Relaxed structures: HgSc2Se2Te2

Biaxial strain was applied to HgSc2Se2Te2 in the (001) plane. Positive strain is tensile. Indices refer to the conventional cell of the ordered crystal (C2). The atoms and the rest of the lattice relaxed, so that the only stress is the imposed one.

HgSc2Se2Te2 (C2), relaxed in r2SCAN (our DFT code):
{"group": "C2", "cell": {"a": 8.678, "b": 12.214, "c": 6.1, "beta": 133.18}, "sites": [["Hg", "2a", 0, 0.9932, 0], ["Sc", "2a", 0, 0.5206, 0], ["Sc", "2b", 0, 0.2423, 0.5], ["Se", "4c", 0.248, 0.1342, 0.993], ["Te", "4c", 0.2451, 0.8693, 0.5283]]}

HgSc2Se2Te2 (C2), relaxed in N12 (VASP):
{"group": "C2", "cell": {"a": 8.62, "b": 12.125, "c": 6.057, "beta": 133.3}, "sites": [["Hg", "2a", 0, 0.9925, 0], ["Sc", "2a", 0, 0.5214, 0], ["Sc", "2b", 0, 0.243, 0.5], ["Se", "4c", 0.2476, 0.1345, 0.9899], ["Te", "4c", 0.2477, 0.8687, 0.5336]]}

HgSc2Se2Te2 (C2), relaxed in LDA (CP2K):
{"group": "C2", "cell": {"a": 8.505, "b": 11.714, "c": 5.907, "beta": 133.42}, "sites": [["Hg", "2a", 0, 0.9989, 0], ["Sc", "2a", 0, 0.5195, 0], ["Sc", "2b", 0, 0.2428, 0.5], ["Se", "4c", 0.2409, 0.6387, 0.9835], ["Te", "4c", 0.2351, 0.8622, 0.5289]]}

HgSc2Se2Te2 (C2), -1.5% biaxial strain in the (001) plane, relaxed in r2SCAN (our DFT code):
{"group": "C2", "cell": {"a": 8.548, "b": 12.032, "c": 6.109, "beta": 132.38}, "sites": [["Hg", "2a", 0, 0.9918, 0], ["Sc", "2a", 0, 0.5189, 0], ["Sc", "2b", 0, 0.2402, 0.5], ["Se", "4c", 0.2492, 0.1367, 0.9959], ["Te", "4c", 0.2418, 0.8694, 0.5257]]}

HgSc2Se2Te2 (C2), -1.5% biaxial strain in the (001) plane, relaxed in PBEsol (our DFT code):
{"group": "C2", "cell": {"a": 8.454, "b": 11.706, "c": 5.979, "beta": 132.33}, "sites": [["Hg", "2a", 0, 0.9943, 0], ["Sc", "2a", 0, 0.5191, 0], ["Sc", "2b", 0, 0.2399, 0.5], ["Se", "4c", 0.244, 0.6402, 0.9874], ["Te", "4c", 0.2344, 0.8647, 0.5267]]}

HgSc2Se2Te2 (C2), -1.5% biaxial strain in the (001) plane, relaxed in N12 (VASP):
{"group": "C2", "cell": {"a": 8.492, "b": 11.941, "c": 6.068, "beta": 132.53}, "sites": [["Hg", "2a", 0, 0.9914, 0], ["Sc", "2a", 0, 0.5195, 0], ["Sc", "2b", 0, 0.241, 0.5], ["Se", "4c", 0.2491, 0.137, 0.9931], ["Te", "4c", 0.2438, 0.8686, 0.5303]]}

HgSc2Se2Te2 (C2), -1.5% biaxial strain in the (001) plane, relaxed in LDA (CP2K):
{"group": "C2", "cell": {"a": 8.377, "b": 11.539, "c": 5.928, "beta": 132.47}, "sites": [["Hg", "2a", 0, 0.9979, 0], ["Sc", "2a", 0, 0.5173, 0], ["Sc", "2b", 0, 0.239, 0.5], ["Se", "4c", 0.2391, 0.6416, 0.9811], ["Te", "4c", 0.2327, 0.8628, 0.5252]]}

HgSc2Se2Te2 (C2), +1.5% biaxial strain in the (001) plane, relaxed in r2SCAN (our DFT code):
{"group": "C2", "cell": {"a": 8.79, "b": 12.399, "c": 6.099, "beta": 133.82}, "sites": [["Hg", "2a", 0, 0.0052, 0], ["Sc", "2a", 0, 0.4781, 0], ["Sc", "2b", 0, 0.7563, 0.5], ["Se", "4c", 0.247, 0.8682, 0.5042], ["Te", "4c", 0.2488, 0.1305, 0.9675]]}

HgSc2Se2Te2 (C2), +1.5% biaxial strain in the (001) plane, relaxed in PBEsol (our DFT code):
{"group": "C2", "cell": {"a": 8.564, "b": 12.062, "c": 5.944, "beta": 132.96}, "sites": [["Hg", "2a", 0, 0.0037, 0], ["Sc", "2a", 0, 0.4768, 0], ["Sc", "2b", 0, 0.7544, 0.5], ["Se", "4c", 0.2478, 0.3654, 0.5017], ["Te", "4c", 0.241, 0.1356, 0.948]]}

HgSc2Se2Te2 (C2), +1.5% biaxial strain in the (001) plane, relaxed in N12 (VASP):
{"group": "C2", "cell": {"a": 8.723, "b": 12.304, "c": 6.062, "beta": 133.84}, "sites": [["Hg", "2a", 0, 0.0065, 0], ["Sc", "2a", 0, 0.477, 0], ["Sc", "2b", 0, 0.7559, 0.5], ["Se", "4c", 0.2462, 0.868, 0.5062], ["Te", "4c", 0.2476, 0.6308, 0.0315]]}

HgSc2Se2Te2 (C2), +1.5% biaxial strain in the (001) plane, relaxed in LDA (CP2K):
{"group": "C2", "cell": {"a": 8.45, "b": 11.89, "c": 5.894, "beta": 132.99}, "sites": [["Hg", "2a", 0, 0.9994, 0], ["Sc", "2a", 0, 0.479, 0], ["Sc", "2b", 0, 0.7546, 0.5], ["Se", "4c", 0.2422, 0.364, 0.4983], ["Te", "4c", 0.2378, 0.1379, 0.9444]]}

HgSc2Se2Te2 (C2), +3% biaxial strain in the (001) plane, relaxed in r2SCAN (our DFT code):
{"group": "C2", "cell": {"a": 8.7, "b": 12.582, "c": 6.111, "beta": 133.05}, "sites": [["Hg", "2a", 0, 0.0037, 0], ["Sc", "2a", 0, 0.4771, 0], ["Sc", "2b", 0, 0.7557, 0.5], ["Se", "4c", 0.2463, 0.8704, 0.506], ["Te", "4c", 0.2468, 0.6299, 0.0251]]}

HgSc2Se2Te2 (C2), +3% biaxial strain in the (001) plane, relaxed in PBEsol (our DFT code):
{"group": "C2", "cell": {"a": 8.466, "b": 12.241, "c": 5.94, "beta": 132.03}, "sites": [["Hg", "2a", 0, 0.0021, 0], ["Sc", "2a", 0, 0.4757, 0], ["Sc", "2b", 0, 0.7533, 0.5], ["Se", "4c", 0.2492, 0.368, 0.5006], ["Te", "4c", 0.2451, 0.1349, 0.9545]]}

HgSc2Se2Te2 (C2), +3% biaxial strain in the (001) plane, relaxed in N12 (VASP):
{"group": "C2", "cell": {"a": 8.645, "b": 12.486, "c": 6.076, "beta": 133.11}, "sites": [["Hg", "2a", 0, 0.0057, 0], ["Sc", "2a", 0, 0.4757, 0], ["Sc", "2b", 0, 0.7554, 0.5], ["Se", "4c", 0.2449, 0.8702, 0.5079], ["Te", "4c", 0.2424, 0.6298, 0.0231]]}

HgSc2Se2Te2 (C2), +3% biaxial strain in the (001) plane, relaxed in LDA (CP2K):
{"group": "C2", "cell": {"a": 8.332, "b": 12.066, "c": 5.887, "beta": 132.02}, "sites": [["Hg", "2a", 0, 0.9974, 0], ["Sc", "2a", 0, 0.4781, 0], ["Sc", "2b", 0, 0.753, 0.5], ["Se", "4c", 0.2432, 0.3665, 0.4973], ["Te", "4c", 0.2408, 0.1376, 0.9494]]}

HgSc2Se2Te2 (C2), +3% biaxial strain in the (001) plane, other dimensions held, relaxed in r2SCAN (our DFT code):
{"group": "C2", "cell": {"a": 8.901, "b": 12.582, "c": 6.184, "beta": 133.77}, "sites": [["Hg", "2a", 0, 0.0067, 0], ["Sc", "2a", 0, 0.4773, 0], ["Sc", "2b", 0, 0.7566, 0.5], ["Se", "4c", 0.2418, 0.8709, 0.5066], ["Te", "4c", 0.2444, 0.6273, 0.0194]]}

HgSc2Se2Te2 (C2), +3% biaxial strain in the (001) plane, other dimensions held, relaxed in PBEsol (our DFT code):
{"group": "C2", "cell": {"a": 8.693, "b": 12.241, "c": 6.04, "beta": 133.04}, "sites": [["Hg", "2a", 0, 0.0046, 0], ["Sc", "2a", 0, 0.4763, 0], ["Sc", "2b", 0, 0.7548, 0.5], ["Se", "4c", 0.246, 0.8686, 0.5005], ["Te", "4c", 0.2478, 0.1321, 0.9621]]}

HgSc2Se2Te2 (C2), +3% biaxial strain in the (001) plane, other dimensions held, relaxed in N12 (VASP):
{"group": "C2", "cell": {"a": 8.826, "b": 12.486, "c": 6.145, "beta": 133.78}, "sites": [["Hg", "2a", 0, 0.0077, 0], ["Sc", "2a", 0, 0.4763, 0], ["Sc", "2b", 0, 0.7563, 0.5], ["Se", "4c", 0.2411, 0.8708, 0.5091], ["Te", "4c", 0.2404, 0.6275, 0.0174]]}

HgSc2Se2Te2 (C2), +3% biaxial strain in the (001) plane, other dimensions held, relaxed in LDA (CP2K):
{"group": "C2", "cell": {"a": 8.59, "b": 12.066, "c": 5.992, "beta": 133.09}, "sites": [["Hg", "2a", 0, 0.0003, 0], ["Sc", "2a", 0, 0.4786, 0], ["Sc", "2b", 0, 0.7547, 0.5], ["Se", "4c", 0.249, 0.3671, 0.4966], ["Te", "4c", 0.244, 0.1345, 0.9569]]}
